Relaxed structures: Pm-3m KZnF3(110) on I41/amd TaBO4(100)

3 cells of KZnF3(110) on 2 of TaBO4(100), with [1-10] along [001]; the film is strained by +2.5% and −3.8% in the plane and +1.1% along its normal. The learned potential PET-MAD placed the film on the substrate, for up to three pairs of terminations. DFT then relaxed up to 6 Å on each side of the interface, with the rest of the substrate held and the rest of the film rigid, and the same atoms of each slab alone.

The interface (24 B, 63 F, 21 K, 96 O, 24 Ta and 21 Zn atoms), relaxed in r2SCAN+rVV10:
249
Lattice="5.4864 0 0 0 12.4062 0 0 0 51.2" pbc="T T F"
O 5.196 0 6.521
O 4.406 3.1 6.52
O 5.196 6.203 6.521
O 4.406 9.304 6.52
O 3.119 1.083 7.472
O 0.998 2.015 7.469
B 5.465 3.099 7.478
O 0.997 4.185 7.468
O 3.12 5.117 7.471
B 4.138 6.201 7.479
O 3.119 7.286 7.472
O 0.998 8.218 7.469
B 5.465 9.302 7.478
O 0.997 10.388 7.468
O 3.12 11.32 7.471
B 4.138 12.405 7.479
Ta 2.833 3.101 7.653
Ta 1.284 6.201 7.654
Ta 2.833 9.304 7.653
Ta 1.284 12.404 7.654
O 5.026 -0.001 8.753
O 4.577 3.1 8.754
O 5.026 6.202 8.753
O 4.577 9.303 8.754
O 2.346 3.103 9.605
O 1.769 6.202 9.606
O 2.346 9.306 9.605
O 1.769 12.405 9.606
B 2.739 -0.001 10.725
Ta 5.477 0 10.721
O 3.693 1.11 10.73
O 0.422 1.991 10.732
B 1.377 3.101 10.726
Ta 4.126 3.101 10.721
O 0.422 4.211 10.731
O 3.693 5.092 10.73
B 2.739 6.202 10.725
Ta 5.477 6.203 10.721
O 3.693 7.313 10.73
O 0.422 8.194 10.732
B 1.377 9.304 10.726
Ta 4.126 9.304 10.721
O 0.422 10.414 10.731
O 3.693 11.295 10.73
O 1.782 0 11.833
O 2.333 3.102 11.833
O 1.782 6.203 11.833
O 2.333 9.305 11.833
O 5.076 0 12.713
O 4.526 3.102 12.713
O 5.076 6.203 12.713
O 4.526 9.305 12.713
Ta 1.372 0 13.824
B 4.115 0 13.824
O 3.154 1.111 13.824
O 0.961 1.991 13.824
B 0 3.102 13.824
Ta 2.743 3.102 13.824
O 0.961 4.212 13.824
O 3.154 5.093 13.824
Ta 1.372 6.203 13.824
B 4.115 6.203 13.824
O 3.154 7.314 13.824
O 0.961 8.194 13.824
B 0 9.305 13.824
Ta 2.743 9.305 13.824
O 0.961 10.415 13.824
O 3.154 11.296 13.824
O 5.076 0 14.934
O 4.526 3.102 14.934
O 5.076 6.203 14.934
O 4.526 9.305 14.934
O 1.782 0 15.815
O 2.333 3.102 15.815
O 1.782 6.203 15.815
O 2.333 9.305 15.815
Ta 0 0 16.926
B 2.743 0 16.926
O 3.704 1.111 16.926
O 0.411 1.991 16.926
B 1.372 3.102 16.926
Ta 4.115 3.102 16.926
O 0.411 4.212 16.926
O 3.704 5.093 16.926
Ta 0 6.203 16.926
B 2.743 6.203 16.926
O 3.704 7.314 16.926
O 0.411 8.194 16.926
B 1.372 9.305 16.926
Ta 4.115 9.305 16.926
O 0.411 10.415 16.926
O 3.704 11.296 16.926
O 1.782 0 18.036
O 2.333 3.102 18.036
O 1.782 6.203 18.036
O 2.333 9.305 18.036
O 5.076 0 18.917
O 4.526 3.102 18.917
O 5.076 6.203 18.917
O 4.526 9.305 18.917
Ta 1.372 0 20.048
B 4.125 0 20.049
O 3.155 1.106 20.046
O 0.953 1.988 20.037
Ta 2.737 3.094 20.036
B 5.479 3.102 20.034
O 0.957 4.209 20.031
O 3.16 5.088 19.997
Ta 1.383 6.203 20.001
B 4.098 6.203 19.984
O 3.16 7.318 19.997
O 0.957 8.197 20.031
Ta 2.737 9.312 20.036
B 5.479 9.304 20.034
O 0.953 10.418 20.037
O 3.155 11.3 20.046
O 4.506 3.093 21.143
O 5.077 6.203 21.09
O 4.506 9.313 21.143
O 5.09 0 21.17
O 1.825 6.203 21.942
O 2.318 3.072 22.03
O 2.318 9.334 22.03
O 1.785 0 22.075
O 0.376 4.215 23.015
Ta 0.007 6.203 22.982
O 0.376 8.191 23.015
Ta 4.068 3.112 23.141
Ta 4.067 9.294 23.141
Ta 0.055 0 23.198
B 2.743 0 23.215
O 3.724 1.115 23.186
B 1.373 3.154 23.188
O 3.703 5.128 23.194
B 2.67 6.203 23.174
O 3.703 7.277 23.193
B 1.373 9.252 23.188
O 3.724 11.29 23.186
O 0.398 2.016 23.287
O 0.398 10.389 23.287
O 1.587 6.203 24.151
O 1.855 -0.001 24.344
O 2.322 3.252 24.266
O 2.322 9.153 24.266
F 4.934 -0.001 25.12
F 4.625 3.575 25.053
F 4.625 8.83 25.053
Zn 2.94 4.04 26.096
Zn 2.94 8.363 26.096
Zn 2.965 12.405 26.119
F 3.145 6.201 26.225
K 0.364 1.974 26.483
F 3.038 1.955 26.479
K 0.232 6.2 26.487
K 0.365 10.43 26.483
F 3.037 10.448 26.48
F 1.546 4.167 27.495
F 1.546 8.235 27.494
F 4.287 4.151 27.684
F 4.286 8.251 27.683
F 1.609 12.405 27.659
F 4.343 12.404 27.723
K 3.016 2.04 29.121
F 0.281 2.091 29.134
Zn 0.233 4.127 29.076
F 0.277 6.201 29.109
K 3.001 6.201 29.061
Zn 0.233 8.274 29.075
F 0.281 10.31 29.133
K 3.016 10.361 29.122
Zn 0.244 12.404 29.101
F 1.611 4.133 30.519
F 4.354 4.133 30.519
F 1.611 8.268 30.519
F 4.354 8.268 30.519
F 1.611 12.404 30.519
F 4.354 12.404 30.519
K 0.239 2.065 31.961
F 2.982 2.065 31.961
Zn 2.982 4.133 31.961
K 0.239 6.201 31.961
F 2.982 6.201 31.961
Zn 2.982 8.268 31.961
K 0.239 10.336 31.961
F 2.982 10.336 31.961
Zn 2.982 12.404 31.961
F 1.611 4.133 33.403
F 4.354 4.133 33.403
F 1.611 8.268 33.403
F 4.354 8.268 33.403
F 1.611 12.404 33.403
F 4.354 12.404 33.403
F 0.239 2.065 34.844
K 2.982 2.065 34.844
Zn 0.239 4.133 34.844
F 0.239 6.201 34.844
K 2.982 6.201 34.844
Zn 0.239 8.268 34.844
F 0.239 10.336 34.844
K 2.982 10.336 34.844
Zn 0.239 12.404 34.844
F 1.611 4.133 36.286
F 4.354 4.133 36.286
F 1.611 8.268 36.286
F 4.354 8.268 36.286
F 1.611 12.404 36.286
F 4.354 12.404 36.286
K 0.239 2.065 37.728
F 2.982 2.065 37.728
Zn 2.982 4.133 37.728
K 0.239 6.201 37.728
F 2.982 6.201 37.728
Zn 2.982 8.268 37.728
K 0.239 10.336 37.728
F 2.982 10.336 37.728
Zn 2.982 12.404 37.728
F 1.611 4.133 39.17
F 4.354 4.133 39.17
F 1.611 8.268 39.17
F 4.354 8.268 39.17
F 1.611 12.404 39.17
F 4.354 12.404 39.17
Zn 0.238 -0.001 40.622
F 0.261 2.068 40.612
K 2.963 2.064 40.563
Zn 0.238 4.135 40.622
F 0.261 6.203 40.612
K 2.963 6.199 40.563
Zn 0.238 8.27 40.622
F 0.261 10.338 40.612
K 2.963 10.335 40.563
F 4.16 4.131 41.834
F 4.16 8.267 41.834
F 4.16 12.402 41.834
F 1.387 4.134 42.28
F 1.387 8.269 42.28
F 1.387 12.405 42.28
Zn 2.976 -0.001 43.413
F 2.739 2.068 43.427
Zn 2.976 4.135 43.413
F 2.739 6.204 43.427
Zn 2.976 8.27 43.413
F 2.739 10.339 43.427
K 0.039 2.068 43.59
K 0.039 6.204 43.59
K 0.039 10.339 43.59
F 4.342 4.132 44.671
F 4.342 8.268 44.671
F 4.342 12.403 44.671

The strained slab of Pm-3m KZnF3(110) alone (63 F, 21 K and 21 Zn atoms), relaxed in r2SCAN+rVV10:
105
Lattice="5.4864 0 0 0 12.4062 0 0 0 33.6" pbc="T T F"
F 4.362 4.131 6.997
F 4.361 8.267 6.997
F 4.361 12.402 6.997
K 0.045 2.064 8.052
K 0.045 6.2 8.052
K 0.045 10.335 8.052
F 2.745 2.063 8.214
Zn 2.978 4.131 8.233
F 2.745 6.199 8.214
Zn 2.978 8.266 8.233
F 2.745 10.334 8.214
Zn 2.978 12.402 8.233
F 1.384 4.131 9.359
F 1.384 8.266 9.359
F 1.384 12.402 9.359
F 4.155 4.13 9.818
F 4.155 8.265 9.818
F 4.155 12.401 9.818
F 0.266 2.064 11.03
Zn 0.238 4.131 11.019
F 0.266 6.199 11.03
Zn 0.238 8.266 11.019
F 0.266 10.335 11.03
Zn 0.238 12.402 11.019
K 2.966 2.062 11.084
K 2.966 6.198 11.084
K 2.966 10.333 11.084
F 1.612 4.13 12.474
F 4.355 4.13 12.474
F 1.612 8.265 12.474
F 4.355 8.265 12.474
F 1.612 12.401 12.474
F 4.355 12.401 12.474
K 0.24 2.062 13.916
F 2.983 2.062 13.916
Zn 2.983 4.13 13.916
K 0.24 6.198 13.916
F 2.983 6.198 13.916
Zn 2.983 8.265 13.916
K 0.24 10.333 13.916
F 2.983 10.333 13.916
Zn 2.983 12.401 13.916
F 1.612 4.13 15.358
F 4.355 4.13 15.358
F 1.612 8.265 15.358
F 4.355 8.265 15.358
F 1.612 12.401 15.358
F 4.355 12.401 15.358
F 0.24 2.062 16.799
K 2.983 2.062 16.799
Zn 0.24 4.13 16.799
F 0.24 6.198 16.799
K 2.983 6.198 16.799
Zn 0.24 8.265 16.799
F 0.24 10.333 16.799
K 2.983 10.333 16.799
Zn 0.24 12.401 16.799
F 1.612 4.13 18.241
F 4.355 4.13 18.241
F 1.612 8.265 18.241
F 4.355 8.265 18.241
F 1.612 12.401 18.241
F 4.355 12.401 18.241
K 0.24 2.062 19.683
F 2.983 2.062 19.683
Zn 2.983 4.13 19.683
K 0.24 6.198 19.683
F 2.983 6.198 19.683
Zn 2.983 8.265 19.683
K 0.24 10.333 19.683
F 2.983 10.333 19.683
Zn 2.983 12.401 19.683
F 1.612 4.13 21.125
F 4.355 4.13 21.125
F 1.612 8.265 21.125
F 4.355 8.265 21.125
F 1.612 12.401 21.125
F 4.355 12.401 21.125
K 2.964 2.061 22.518
K 2.964 6.196 22.518
K 2.964 10.332 22.518
F 0.261 2.065 22.567
Zn 0.238 4.131 22.578
F 0.261 6.2 22.567
Zn 0.238 8.267 22.578
F 0.261 10.335 22.567
Zn 0.238 12.402 22.578
F 4.161 4.128 23.789
F 4.161 8.264 23.789
F 4.161 12.399 23.789
F 1.387 4.131 24.235
F 1.387 8.266 24.235
F 1.387 12.402 24.235
F 2.74 2.065 25.382
Zn 2.977 4.131 25.368
F 2.74 6.201 25.382
Zn 2.977 8.267 25.368
F 2.74 10.336 25.382
Zn 2.977 12.402 25.368
K 0.04 2.065 25.545
K 0.04 6.201 25.545
K 0.04 10.336 25.545
F 4.342 4.129 26.626
F 4.342 8.265 26.626
F 4.342 12.4 26.626
